Relaxed structures: amorphous SiO2/HfO2 with an oxide layer of 75% Ag and 25% La

Each slab has the added oxide between SiO2 below and HfO2 above. Learned potentials melted, quenched and relaxed it. DFT then relaxed only its middle, for up to 12 steps.

A slab (Ag6Hf24La2O102Si24), relaxed in r2SCAN:
158
Lattice="10.5 0 0 0 10.5 0 0 0 29" pbc="T T F"
O 0.076 7.246 5.205
O 2.615 6.814 5.381
O 7.717 6.801 5.735
O 3.907 4.44 5.786
O 1.752 9.341 5.847
O 5.443 2.107 5.872
O 6.523 4.466 5.923
O 3.986 0.092 6.032
O 5.176 6.732 6.024
Si 1.427 7.761 5.957
Si 9.23 7.217 6.135
Si 3.738 6.014 6.214
O 6.92 10.473 6.218
Si 5.208 3.607 6.349
O 9.103 8.836 6.32
Si 6.545 5.991 6.491
Si 5.449 0.635 6.551
Si 2.524 10.424 6.779
O 1.488 1.186 7.005
Si 8.323 10.082 6.988
O 9.348 0.839 7.19
O 10.342 3.313 7.219
O 9.539 5.99 7.179
O 1.266 7.563 7.574
Si 0.108 1.765 7.699
O 3.376 6.123 7.799
O 5.057 3.62 7.965
Si 10.142 4.735 7.999
O 6.45 5.825 8.141
O 5.37 0.556 8.171
O 2.964 9.984 8.298
O 7.96 9.428 8.415
O 1.083 5.178 8.61
Si 2.001 6.512 8.57
Si 5.653 4.68 9.029
Si 4.172 0.146 9.177
O 9.131 4.46 9.231
O 0.425 2.017 9.286
O 8.056 1.313 9.703
Si 8.412 10.198 9.812
O 6.526 3.588 9.883
O 3.726 1.438 10.025
O 2.293 7.074 10.044
O 2.458 3.716 10.075
O 4.629 5.176 10.17
O 9.94 9.862 10.159
O 4.613 9.561 10.306
Si 1.093 2.884 10.476
Ag 9.723 7.743 10.573
Si 7.298 2.404 10.66
Si 9.203 4.517 10.874
O 7.494 9.649 11.05
Si 3.557 4.348 11.054
O 0.221 4.012 11.206
O 8.821 5.956 11.396
O 8.351 3.276 11.527
Si 3.235 1.635 11.565
O 1.621 1.803 11.575
O 6.399 1.469 11.672
Si 2.485 7.001 11.65
Si 4.346 9.471 11.913
O 3.935 3.081 12.055
O 3.046 5.507 12.084
O 3.54 8.099 12.181
Si 6.946 0.035 12.319
O 1.043 7.158 12.333
O 3.527 0.298 12.395
Ag 10.16 10.257 12.469
O 5.703 9.562 12.782
Ag 8.165 7.574 12.865
O 8.017 0.293 13.458
Si 0.849 7.286 13.99
O 0.922 8.929 14.104
O 1.672 3.037 14.397
O 9.888 6.724 14.431
La 3.151 4.528 14.634
O 2.058 6.494 14.674
O 10.46 0.623 15.334
Ag 10.156 4.759 15.296
Ag 8.569 8.03 15.497
Si 1.009 9.859 15.46
O 2.406 0.155 15.622
La 8.097 1.111 15.847
Hf 1.499 2 16.111
O 7.314 9.473 16.247
O 7.181 3.077 16.63
O 10.452 3.186 16.731
O 2.977 3.341 16.653
O 0.588 8.892 16.679
Ag 3.354 9.28 17.61
O 5.613 7.532 17.779
O 1.253 0.731 17.98
O 8.686 0.412 18.104
O 8.614 5.495 18.081
O 1.659 5.56 18.139
O 5.345 10.489 18.089
Hf 6.774 9.053 18.168
Hf 7.068 4.027 18.319
O 5.119 4.859 18.276
Hf 10.38 4.386 18.409
O 8.739 8.283 18.42
Hf 10.318 9.615 18.409
Hf 3.208 4.133 18.54
O 8.957 3.176 19.153
O 3.666 2.364 19.285
O 1.334 3.254 19.294
O 3.466 7.749 19.419
O 6.581 2.436 19.467
Hf 5.181 6.634 19.552
O 0.522 8.264 19.634
Hf 5.118 1.019 19.731
Hf 1.808 1.371 19.777
Hf 8.425 1.403 19.814
Hf 8.506 6.737 19.754
Hf 1.79 6.79 19.796
O 6.776 7.851 19.975
O 6.925 0.02 20.247
O 10.362 0.41 20.193
O 3.379 5.301 20.248
O 6.968 5.338 20.16
O 10.337 5.578 20.181
O 3.333 0.089 20.292
O 1.641 1.315 21.903
O 5.132 1.315 21.903
O 8.638 1.311 21.901
O 1.644 6.563 21.884
O 5.127 6.563 21.885
O 8.637 6.557 21.882
O 1.639 4.033 22.096
O 5.139 4.034 22.096
O 8.639 4.029 22.087
O 1.642 9.287 22.086
O 5.138 9.288 22.086
O 8.639 9.283 22.079
Hf 6.89 5.145 22.37
Hf 10.389 5.144 22.37
Hf 3.389 5.151 22.374
Hf 3.389 10.407 22.383
Hf 6.89 10.401 22.378
Hf 10.391 10.401 22.379
Hf 1.639 2.564 23.49
Hf 5.139 2.564 23.489
Hf 8.639 2.562 23.486
Hf 1.641 7.811 23.47
Hf 5.137 7.812 23.471
Hf 8.64 7.809 23.465
O 3.388 6.518 23.849
O 6.887 6.516 23.836
O 10.39 6.513 23.838
O 3.388 1.268 23.866
O 6.889 1.265 23.856
O 10.389 1.264 23.858
O 3.389 3.713 23.909
O 6.892 3.71 23.908
O 10.386 3.709 23.907
O 3.389 8.961 23.902
O 6.891 8.957 23.897
O 10.388 8.954 23.895

A slab (Ag6Hf24La2O102Si24), relaxed in r2SCAN:
158
Lattice="10.5 0 0 0 10.5 0 0 0 29" pbc="T T F"
O 3.533 9.895 5.33
O 1.272 0.677 5.419
O 3.287 2.171 5.386
O 3.229 7.18 5.679
O 9.991 2.781 5.773
Si 2.821 0.724 5.933
O 2.45 4.68 5.897
O 9.232 0.253 6.122
O 5.011 3.895 6.074
Si 0.002 1.269 6.18
O 7.404 2.807 6.229
Si 3.462 3.5 6.293
Si 3.416 8.642 6.361
Si 2.376 6.126 6.591
Si 8.826 3.444 6.701
O 8.62 5.064 6.8
O 0.836 6.633 6.753
Si 6.089 3.212 7.077
O 1.993 8.897 7.156
O 7.237 9.408 7.248
O 4.726 8.61 7.294
Si 8.752 9.887 7.422
O 3.221 0.674 7.539
O 6.768 6.92 7.493
O 9.786 8.64 7.594
O 0.48 1.343 7.74
Si 0.744 7.982 7.683
O 5.498 1.942 7.899
O 3.233 3.182 7.892
Si 7.53 5.58 7.915
Si 6.188 8.374 7.911
O 6.457 4.384 8.128
O 3.021 6.167 8.106
O 9.069 2.975 8.243
Si 3.953 1.817 8.441
O 8.807 0.345 8.741
Si 9.789 1.639 8.8
O 1.161 7.509 9.223
O 8.157 5.933 9.367
Ag 0.058 4.607 9.516
O 6.059 8.438 9.513
Si 2.509 6.616 9.579
O 3.91 1.77 10.031
O 10.326 2.062 10.221
O 3.763 7.278 10.319
O 3.979 9.809 10.283
O 2.098 5.353 10.518
Si 4.816 8.487 10.561
O 1.793 0.522 10.945
Si 7.979 5.786 11
Si 3.423 0.598 11.074
O 6.801 4.687 11.294
O 9.471 5.347 11.399
Si 0.848 1.735 11.473
O 1.852 3.027 11.54
O 4.216 4.267 11.756
Si 2.601 4.424 11.823
O 7.561 7.106 11.864
O 5.363 8.458 12.059
Si 5.64 4.618 12.443
Ag 0.053 6.949 12.359
O 3.844 0.652 12.618
Ag 9.688 3.604 12.649
O 10.451 1.46 12.734
Si 6.35 7.49 12.931
O 5.515 6.077 13.139
O 2.028 5.142 13.159
Ag 2.32 9.7 13.318
O 6.128 3.579 13.595
O 0.687 8.487 13.64
O 3.252 3.248 14.288
O 6.662 8.096 14.348
O 8.7 3.366 14.573
Ag 0.716 1.14 14.676
Si 2.199 4.396 14.66
Si 7.121 3.473 14.912
La 4.249 1.409 14.966
O 10.134 6.487 14.974
Si 0.148 8.064 15.122
O 0.753 3.95 15.269
O 6.586 2.134 15.642
Ag 4.956 6.117 15.619
O 9.411 8.927 15.649
Hf 9.519 4.818 15.807
O 7.237 4.861 15.791
O 2.802 5.376 15.792
O 2.271 1.344 16.065
O 1.421 8.211 16.132
La 7.406 8.515 16.559
O 5.497 0.163 17.111
O 8.936 6.391 17.436
O 8.983 3.629 17.483
O 6.214 6.66 17.543
O 8.319 0.016 17.624
Hf 6.907 1.434 17.643
O 3.634 3.269 17.638
O 3.583 6.909 17.724
Hf 2.511 5.08 17.828
O 6.347 3.375 17.911
Hf 2.174 1.743 17.986
Hf 2.115 8.356 17.957
O 2.902 10.236 17.98
Hf 7.335 5.091 18.065
O 1.145 3.636 18.364
O 1.118 6.416 18.49
O 0.374 1.278 18.786
O 0.367 8.825 18.836
O 5.845 8.734 19.105
Hf 4.601 10.264 19.143
Hf 9.879 3.146 19.197
Hf 4.941 6.969 19.234
Hf 9.824 6.964 19.181
Hf 9.511 10.3 19.2
Hf 4.852 3.338 19.296
O 5.815 1.428 19.36
O 3.444 5.021 19.635
O 5.996 5.164 19.607
O 3.325 1.665 19.698
O 8.528 1.658 19.68
O 8.835 5.059 19.675
O 3.359 8.482 19.743
O 8.56 8.5 19.698
O 4.538 3.322 21.338
O 4.539 6.824 21.334
O 4.537 10.325 21.337
O 9.79 3.317 21.354
O 9.79 6.819 21.355
O 9.788 10.315 21.352
O 2.012 3.322 21.536
O 7.264 3.325 21.543
O 2.009 6.822 21.531
O 7.266 6.827 21.543
O 2.01 10.319 21.533
O 7.262 10.329 21.544
Hf 3.129 1.572 21.819
Hf 8.38 1.575 21.838
Hf 3.128 5.074 21.818
Hf 8.381 5.075 21.839
Hf 3.128 8.572 21.816
Hf 8.38 8.578 21.837
Hf 0.549 3.319 22.933
Hf 5.79 3.326 22.926
Hf 0.548 6.82 22.933
Hf 5.79 6.827 22.923
Hf 0.548 10.318 22.931
Hf 5.789 10.327 22.926
O 4.499 1.579 23.294
O 9.757 1.569 23.307
O 4.497 5.079 23.293
O 9.753 5.067 23.312
O 4.497 8.576 23.29
O 9.753 8.575 23.31
O 1.699 1.568 23.351
O 6.94 1.578 23.361
O 1.696 5.073 23.351
O 6.938 5.077 23.356
O 1.697 8.567 23.351
O 6.937 8.578 23.357

A slab (Ag6Hf24La2O102Si24), relaxed in r2SCAN:
158
Lattice="10.5 0 0 0 10.5 0 0 0 29" pbc="T T F"
O 6.418 1.572 5.438
O 4.098 6.416 5.439
O 6.151 4.342 5.464
O 1.29 6.825 5.484
O 8.534 3.008 5.611
O 9.166 7.465 5.584
O 7.341 9.453 5.745
O 0.769 2.7 6.01
Si 6.956 3.012 6.008
O 6.619 6.899 6.016
O 4.811 10.078 6.003
O 10.021 4.987 6.073
Si 5.498 5.743 6.072
Si 6.309 0.128 6.198
Si 10.364 6.546 6.214
Si 2.75 7.057 6.178
Si 7.791 7.989 6.298
Si 9.867 3.431 6.419
O 2.774 8.665 6.409
O 2.642 0.963 6.468
Si 3.431 10.082 6.832
Si 2.055 2.389 6.966
O 3.116 3.634 6.987
O 6.863 2.955 7.641
O 5.06 5.32 7.578
O 2.64 6.227 7.572
O 6.517 0.387 7.783
O 10.346 6.828 7.825
Si 3.524 4.917 7.931
O 8.091 8.083 7.906
O 9.66 3.035 7.993
O 3.594 10.123 8.438
O 1.585 2.335 8.525
Si 6.589 1.735 8.668
Si 9.029 7.041 8.745
O 8.13 5.674 8.919
Si 0.125 2.483 9.21
O 5.128 1.541 9.477
O 3.558 4.771 9.529
Si 4.335 0.119 9.764
O 10.033 1.05 9.788
O 7.63 1.836 9.889
O 9.529 7.711 10.118
O 5.399 9.417 10.055
Si 7.386 5.756 10.38
O 6.911 7.315 10.369
O 0.249 3.414 10.559
O 6.047 4.89 10.583
Si 8.741 1.118 10.804
Si 4.455 5.318 10.784
O 3.209 0.098 10.923
O 4.43 6.995 10.914
Si 5.633 8.095 10.914
Ag 1.804 8.825 11.304
O 8.142 10.254 11.43
O 8.602 5.708 11.495
Si 9.545 7.08 11.625
O 9.232 1.986 12.094
Si 0.107 2.912 12.133
O 3.779 4.691 12.059
O 0.573 7.144 12.059
O 6.115 8.69 12.384
O 1.382 2.071 12.645
Si 7.64 9.292 12.631
O 8.655 8.007 12.67
Ag 3.77 10.084 12.884
Ag 1.949 5.797 12.992
O 6.124 3.041 13.134
O 10.341 4.1 13.21
La 3.861 2.814 13.374
Ag 0.914 0.65 14.146
O 7.641 9.795 14.155
O 6.616 5.505 14.295
Si 6.669 3.909 14.37
Ag 8.168 1.33 14.543
O 2.885 4.5 14.612
O 8.274 3.535 14.714
Si 9.721 4.362 14.71
O 4.002 0.46 14.754
O 9.666 5.963 14.959
La 7.703 7.237 15.078
O 5.769 3.288 15.627
O 0.033 3.657 15.9
Si 2.929 5.478 15.874
O 1.091 9.921 15.878
O 4.204 6.482 15.959
O 1.577 6.3 16.155
Hf 2.99 0.087 16.313
Ag 6.147 10.482 16.301
O 6.538 8.163 16.971
O 9.155 8.449 17.122
O 1.66 1.613 17.196
O 3.248 4.451 17.196
O 8.503 5.573 17.228
Hf 10.369 6.558 17.212
O 3.635 8.9 17.279
O 9.414 1.298 17.449
O 4.17 1.454 17.392
Hf 5.138 3.319 17.48
Hf 5.045 7.079 17.64
Hf 10.496 9.965 17.61
Hf 0.158 2.977 17.757
O 5.8 5.197 17.831
O 0.915 8.067 18.187
O 0.657 5.064 18.299
O 6.788 2.952 18.533
O 6.89 10.338 18.524
Hf 7.835 8.495 18.816
Hf 7.623 5.213 18.909
Hf 8.015 1.405 18.964
Hf 2.832 1.483 18.995
Hf 2.617 8.689 19.035
O 1.471 10.377 18.952
Hf 2.474 4.784 19.052
O 3.561 6.747 19.196
O 1.499 3.019 19.323
O 9.24 3.221 19.325
O 6.53 7.002 19.256
O 4.015 3.293 19.395
O 9.119 6.772 19.383
O 9.267 10.093 19.419
O 3.902 10.259 19.541
O 2.785 1.491 21.077
O 8.035 1.491 21.08
O 2.785 4.993 21.078
O 8.035 4.992 21.08
O 2.786 8.491 21.077
O 8.035 8.489 21.079
O 0.062 1.488 21.28
O 5.314 1.49 21.275
O 0.063 4.988 21.278
O 5.314 4.989 21.274
O 0.063 8.488 21.277
O 5.313 8.49 21.274
Hf 4.202 3.241 21.561
Hf 9.451 3.237 21.566
Hf 4.201 6.74 21.56
Hf 9.45 6.737 21.565
Hf 4.202 10.241 21.562
Hf 9.452 10.236 21.564
Hf 1.538 1.487 22.665
Hf 6.787 1.489 22.665
Hf 1.538 4.987 22.665
Hf 6.788 4.989 22.665
Hf 1.539 8.486 22.664
Hf 6.787 8.489 22.664
O 2.833 3.24 23.033
O 8.083 3.241 23.038
O 2.835 6.74 23.036
O 8.084 6.74 23.039
O 2.835 10.239 23.034
O 8.084 10.238 23.037
O 0.393 3.238 23.093
O 5.642 3.241 23.088
O 0.394 6.737 23.09
O 5.643 6.74 23.086
O 0.393 10.236 23.09
O 5.642 10.24 23.087

A slab (Ag6Hf24La2O102Si24), relaxed in r2SCAN:
158
Lattice="10.5 0 0 0 10.5 0 0 0 29" pbc="T T F"
O 2.559 4.74 5.385
O 4.433 6.752 5.399
O 5.259 4.156 5.455
O 10.474 4.151 5.722
Si 4.066 5.213 5.833
O 2.59 8.597 5.832
O 5.955 1.586 5.939
O 5.133 9.379 5.895
O 7.864 3.404 6.133
O 10.284 9.016 6.11
Si 4.122 8.143 6.238
Si 6.244 3.152 6.319
Si 1.242 4.993 6.337
O 0.971 6.608 6.368
O 7.634 10.082 6.396
Si 1.165 8.214 6.539
Si 6.064 0.06 6.553
Si 9.262 3.897 6.797
Si 8.955 9.348 7.035
O 3.843 5.244 7.432
O 9.126 5.378 7.439
O 8.441 7.936 7.609
O 4.256 7.725 7.836
O 5.896 3.523 7.865
O 1.379 4.453 7.888
O 9.848 2.943 8.011
O 5.434 0.229 8.053
O 1.408 8.662 8.072
O 6.817 6.023 8.213
O 9.446 10.3 8.249
Si 8.358 6.497 8.289
Si 3.867 6.323 8.626
Si 6.134 4.733 8.926
Si 0.545 3.571 8.986
O 2.496 6.558 9.364
Si 1.696 7.947 9.535
Si 5.674 0.407 9.639
O 4.865 5.554 9.638
Si 8.877 0.206 9.708
O 7.315 0.539 9.753
O 1.435 2.524 9.845
O 8.7 6.603 9.842
O 0.015 4.692 10.05
O 7.024 4.178 10.145
O 9.739 1.411 10.331
O 4.866 1.537 10.343
O 0.472 7.394 10.416
O 2.642 8.945 10.405
O 5.287 9.429 10.407
Si 10.007 6.096 10.715
O 9.119 9.532 10.813
Si 0.621 1.817 11.048
Ag 7.037 7.891 11
Si 3.957 9.155 11.312
Ag 6.294 2.633 11.592
O 1.368 0.616 11.833
Ag 7.09 5.315 11.998
O 9.443 5.944 12.181
O 0.224 2.802 12.268
O 4.241 7.843 12.273
Si 9.119 9.636 12.432
O 3.718 10.328 12.393
O 10.354 8.738 12.915
O 7.695 9.18 13
Si 2.384 0.393 13.078
O 9.242 0.658 13.095
Ag 4.481 3.403 13.441
Si 9.831 2.152 13.464
O 6.337 6.826 13.542
O 8.553 3.149 13.554
Si 4.974 7.695 13.708
O 6.26 1.847 13.904
Ag 10.303 5.21 13.945
O 2.786 1.639 14.022
O 1.822 9.763 14.18
O 1.463 7.12 14.28
Si 0.673 8.52 14.283
O 5.158 9.107 14.523
Si 7.308 2.878 14.572
O 0.201 2.028 14.788
O 4.342 6.735 14.936
La 7.202 10.209 14.935
O 6.77 4.316 15.048
O 3.437 4.123 15.337
Hf 1.895 2.758 15.541
Hf 6.357 6.177 15.545
O 10.149 8.769 15.524
O 0.978 4.566 15.665
Hf 2.434 5.968 15.689
O 7.917 2.025 15.802
O 7.525 7.688 16.051
La 3.426 9.855 16.134
O 2.277 7.979 16.556
O 2.496 1.417 16.951
Ag 4.87 3.566 17.222
Hf 9.225 7.987 17.155
O 5.828 5.683 17.391
O 6.31 0.641 17.46
O 9.729 6.195 17.55
O 9.63 0.966 17.694
O 2.601 5.872 17.701
Hf 7.987 1.942 17.819
O 0.294 8.749 18.443
O 2.978 9.641 18.422
O 8.297 3.727 18.502
Hf 2.066 7.819 18.54
O 8.211 9.123 18.516
O 5.603 8.373 18.692
O 3.428 3.073 18.853
Hf 2.752 1.139 19.002
O 0.718 3.876 19.109
Hf 6.023 6.533 19.145
Hf 9.607 5.042 19.179
Hf 6.218 10.161 19.216
Hf 9.754 10.303 19.276
Hf 2.465 4.718 19.355
O 7.893 0.918 19.714
O 4.594 0.808 19.76
O 0.932 0.911 19.786
O 4.177 6.203 19.798
O 7.929 6.294 19.774
O 1.054 6.419 19.774
O 2.658 4.972 21.413
O 6.159 4.972 21.414
O 9.66 4.972 21.412
O 2.659 10.221 21.415
O 6.158 10.221 21.415
O 9.661 10.221 21.415
O 2.659 2.246 21.607
O 6.159 2.247 21.609
O 9.657 2.247 21.607
O 2.658 7.498 21.605
O 6.159 7.498 21.608
O 9.658 7.497 21.607
Hf 0.907 1.132 21.897
Hf 4.408 1.132 21.898
Hf 7.908 1.132 21.898
Hf 0.908 6.382 21.895
Hf 4.408 6.383 21.896
Hf 7.908 6.383 21.896
Hf 2.659 3.718 22.996
Hf 6.159 3.719 22.997
Hf 9.659 3.719 22.997
Hf 2.659 8.968 22.997
Hf 6.159 8.968 22.998
Hf 9.66 8.968 22.998
O 0.908 2.571 23.42
O 4.409 2.571 23.423
O 7.908 2.57 23.425
O 0.907 5.012 23.37
O 4.408 5.012 23.37
O 7.91 5.012 23.37
O 0.909 7.82 23.421
O 4.408 7.82 23.422
O 7.909 7.82 23.424
O 0.909 10.262 23.372
O 4.408 10.262 23.373
O 7.908 10.261 23.372

A slab (Ag6Hf24La2O102Si24), relaxed in r2SCAN:
158
Lattice="10.5 0 0 0 10.5 0 0 0 29" pbc="T T F"
O 8.712 0.802 5.352
O 3.571 0.845 5.519
O 0.924 1.578 5.467
O 3.072 6.178 5.508
O 9.361 3.34 5.594
O 2.744 3.464 5.608
O 8.337 8.736 5.794
O 6.132 10.405 5.75
Si 9.87 1.815 5.932
O 0.664 5.128 5.915
Si 2.43 1.911 6.036
O 8.807 6.131 6.004
O 4.128 8.732 5.978
Si 7.721 10.218 6.096
Si 2.249 4.91 6.156
Si 9.651 4.77 6.338
Si 4.583 10.281 6.277
Si 3.612 7.319 6.564
Si 8.448 7.494 6.834
O 4.711 6.505 7.442
O 9.931 1.533 7.535
O 7.008 7.413 7.528
O 2.352 7.602 7.574
O 2.51 1.845 7.663
O 7.852 10.403 7.708
O 2.392 4.998 7.781
O 4.439 0.126 7.88
O 9.295 4.494 7.91
O 9.434 7.773 8.112
O 7.606 2.42 8.204
O 6.715 4.896 8.292
Si 6.062 6.389 8.303
Si 8.604 1.15 8.389
Si 2.115 6.365 8.613
Si 3.667 1.329 8.682
Si 7.96 3.932 8.663
O 4.771 2.489 9.058
O 0.702 6.55 9.377
Si 10.106 7.708 9.571
O 3.152 6.551 9.831
O 5.713 6.683 9.836
O 0.075 9.255 9.791
O 9.055 0.976 9.906
O 2.962 0.649 10.005
O 8.611 4.164 10.15
Si 5.053 3.039 10.554
O 4.4 4.481 10.697
Si 4.417 6.088 10.662
Si 9.975 10.438 10.72
O 6.605 3.049 10.933
O 9.24 7.428 10.952
Si 2.298 0.11 11.395
O 0.747 0.626 11.412
Si 7.815 3.957 11.525
O 4.492 1.979 11.585
O 2.414 9.004 11.566
O 8.918 9.881 11.824
O 7.226 5.367 12.043
O 6.944 8.032 12.047
Si 8.523 8.349 12.113
O 4.818 6.58 12.156
O 2.259 6.449 12.372
Si 6.367 6.613 12.609
O 8.561 3.169 12.706
Si 2.243 7.965 12.838
O 2.822 0.653 12.864
Si 4.123 1.625 13.102
Ag 7.145 1.693 13.374
O 0.718 8.231 13.437
O 8.757 8.178 13.735
O 5.313 0.82 13.847
O 3.66 2.99 13.791
Ag 1.585 5.263 13.911
O 3.169 8.457 14.111
Ag 9.849 2.403 14.199
O 6.47 6.51 14.204
Si 10.138 7.792 14.55
Ag 5.451 9.216 14.645
Ag 6.56 3.881 14.846
Ag 3.948 6.604 14.988
O 9.66 6.349 15.133
O 0.326 1.346 15.692
Hf 3.126 3.416 15.658
O 1.325 4.217 15.723
La 2.127 10.164 15.67
O 4.624 4.698 15.841
Hf 7.633 6.813 15.848
O 10.488 8.692 15.844
O 3.501 1.515 16.111
O 6.389 8.2 16.5
O 6.971 5.273 16.752
O 3.876 9.882 17.3
Hf 10.149 1.359 17.532
La 0.009 4.984 17.473
O 8.947 3.11 17.562
O 8.905 7.015 17.608
O 3.609 3.387 17.729
O 8.85 10.195 17.686
O 4.271 6.651 17.816
O 0.964 10.287 17.829
Hf 4.56 1.313 17.927
Hf 5.211 4.752 17.889
Hf 10.345 8.653 17.917
O 1.323 7.367 18.142
Hf 5.1 8.572 18.111
O 6.104 2.808 18.189
O 0.954 2.551 18.433
O 6.038 0.047 18.523
Hf 7.846 3.304 19.207
O 1.498 5.046 19.235
O 6.648 5.126 19.311
Hf 2.812 6.655 19.302
O 6.724 8.233 19.334
Hf 7.781 10.079 19.349
Hf 2.467 3.298 19.408
Hf 7.941 6.641 19.38
O 8.73 1.453 19.697
O 3.761 1.602 19.683
O 9.147 4.932 19.708
O 3.984 4.907 19.759
O 3.919 8.311 19.784
O 9.275 8.494 19.759
O 2.697 3.19 21.432
O 7.952 3.208 21.432
O 2.703 6.679 21.438
O 7.955 6.708 21.43
O 2.696 10.202 21.441
O 7.949 10.197 21.44
O 5.226 3.199 21.619
O 10.474 3.201 21.634
O 5.228 6.695 21.621
O 10.482 6.702 21.63
O 5.221 10.2 21.635
O 10.475 10.198 21.646
Hf 4.105 1.451 21.922
Hf 9.363 1.451 21.924
Hf 4.106 4.946 21.916
Hf 9.362 4.954 21.917
Hf 4.114 8.445 21.919
Hf 9.362 8.449 21.929
Hf 1.446 3.197 23.021
Hf 6.69 3.203 23.012
Hf 1.445 6.693 23.023
Hf 6.696 6.699 23.012
Hf 1.447 10.197 23.029
Hf 6.693 10.201 23.02
O 2.736 1.45 23.398
O 5.543 1.456 23.445
O 7.982 1.457 23.386
O 2.735 4.937 23.392
O 5.541 4.95 23.441
O 0.292 4.951 23.45
O 7.982 4.958 23.383
O 2.737 8.441 23.386
O 5.546 8.447 23.444
O 7.985 8.45 23.395
O 0.295 1.452 23.454
O 0.297 8.443 23.459

A slab (Ag6Hf24La2O102Si24), relaxed in r2SCAN:
158
Lattice="10.5 0 0 0 10.5 0 0 0 29" pbc="T T F"
O 4.519 5.859 5.328
O 4.384 8.617 5.43
O 6.736 7.377 5.467
O 4.951 3.143 5.662
O 8.844 5.83 5.805
O 5.227 0.574 5.864
Si 5.155 7.275 5.851
O 8.979 3.137 6.004
O 2.621 10.382 6.117
O 0.638 4.596 6.261
Si 4.517 4.554 6.319
Si 4.161 9.939 6.336
Si 8.043 7.101 6.402
O 8.569 0.456 6.51
Si 9.541 4.578 6.521
O 9.036 8.365 6.464
O 1.422 2.11 6.572
Si 5.426 1.963 6.679
Si 8.461 1.982 7.026
O 3.075 4.313 7.012
Si 1.624 3.633 7.126
Si 1.598 0.597 7.152
O 6.899 2.22 7.245
Si 9.264 9.726 7.3
O 0.322 10.137 7.345
O 5.689 4.797 7.426
O 5.017 7.252 7.477
O 7.51 6.721 7.899
O 4.508 1.939 8.033
O 4.37 9.854 7.976
O 9.303 4.631 8.154
Si 6.006 6.187 8.198
O 9.339 2.092 8.407
O 2.257 0.732 8.631
O 1.1 3.578 8.679
Si 3.866 0.668 8.817
O 8.564 9.489 8.768
Si 10.008 3.449 9.039
O 5.578 5.886 9.711
Si 8.94 9.045 10.3
O 4.247 0.961 10.35
O 10.427 8.48 10.428
O 9.866 3.533 10.62
O 5.617 3.345 10.787
O 7.783 7.979 10.821
Ag 1.414 10.199 10.752
Si 5.497 4.958 11.036
Ag 1.959 7.296 11.14
O 6.66 0.933 11.24
Si 5.321 1.803 11.264
O 1.389 5.104 11.317
O 9.299 5.962 11.252
O 8.953 10.383 11.281
Si 10.285 4.747 11.627
O 4.026 5.14 11.72
O 6.733 5.582 11.904
Si 7.971 6.708 11.853
O 3.042 9 11.855
Si 7.946 0.755 12.21
O 2.539 2.937 12.334
Si 2.611 4.573 12.306
O 4.79 1.795 12.799
O 8.418 2.154 12.801
Ag 10.316 8.326 12.841
O 10.198 4.419 13.168
Si 3.276 1.907 13.384
O 8.188 7.215 13.361
Si 2.935 9.354 13.418
O 2.534 0.488 13.482
O 7.6 10.287 13.524
O 2.372 5.096 13.796
Ag 6.164 8.109 13.774
O 1.681 8.549 14.135
O 4.301 9.123 14.252
La 8.791 3.511 14.528
O 3.339 2.622 14.849
Si 8.201 10.349 15.025
O 9.76 9.825 15.193
O 0.502 2.635 15.294
O 8.46 1.386 15.513
Hf 2.006 4.127 15.488
La 0.63 7.858 15.981
O 7.279 9.597 16.122
O 0.427 5.266 16.22
Hf 10.422 1.027 16.326
O 3.179 5.566 16.335
Ag 4.716 9.512 16.314
Ag 4.678 2.008 16.397
O 1.428 10.303 16.906
O 5.431 4.524 17.261
Si 4.42 5.791 17.283
O 5.269 7.181 17.264
O 1.96 3.321 17.635
O 9.648 2.539 17.651
O 9.039 7.811 17.81
O 2.128 7.914 17.781
O 9.391 0.116 17.939
Hf 0.024 4.338 17.971
O 8.71 5.031 18.073
Hf 7.857 9.431 18.066
O 5.868 2.083 18.169
O 5.717 9.553 18.447
Hf 1.973 9.796 18.754
O 3.933 5.904 18.932
O 3.462 0.668 19.136
Hf 5.917 4.01 19.124
Hf 5.49 7.565 19.242
O 0.368 5.904 19.281
Hf 8.746 6.552 19.299
O 0.817 0.842 19.403
Hf 9.272 1.61 19.396
Hf 2.259 2.363 19.359
O 6.717 5.873 19.421
Hf 2.095 6.877 19.448
Hf 5.575 0.787 19.531
O 7.582 0.427 19.623
O 7.44 8.237 19.811
O 7.558 3.14 19.914
O 4.084 3.248 19.906
O 0.409 3.258 19.881
O 3.724 8.417 19.884
O 0.816 8.522 19.887
O 2.215 1.917 21.519
O 5.707 1.915 21.521
O 9.202 1.915 21.521
O 2.212 7.173 21.494
O 5.705 7.169 21.499
O 9.204 7.17 21.495
O 2.212 4.444 21.704
O 5.707 4.442 21.715
O 9.208 4.441 21.71
O 2.214 9.7 21.693
O 5.717 9.698 21.696
O 9.212 9.699 21.694
Hf 0.46 3.329 22.002
Hf 3.959 3.326 22.007
Hf 7.457 3.328 22.008
Hf 0.463 8.584 21.973
Hf 3.963 8.581 21.974
Hf 7.462 8.58 21.977
Hf 2.215 0.66 23.097
Hf 5.714 0.659 23.1
Hf 9.212 0.659 23.099
Hf 2.211 5.922 23.083
Hf 5.707 5.922 23.09
Hf 9.209 5.921 23.085
O 0.459 7.214 23.445
O 0.461 1.955 23.472
O 3.961 1.954 23.481
O 7.457 1.956 23.482
O 0.461 4.774 23.519
O 3.956 4.771 23.527
O 7.46 4.774 23.525
O 3.957 7.213 23.452
O 7.457 7.214 23.453
O 0.464 10.011 23.511
O 3.965 10.01 23.511
O 7.466 10.011 23.516
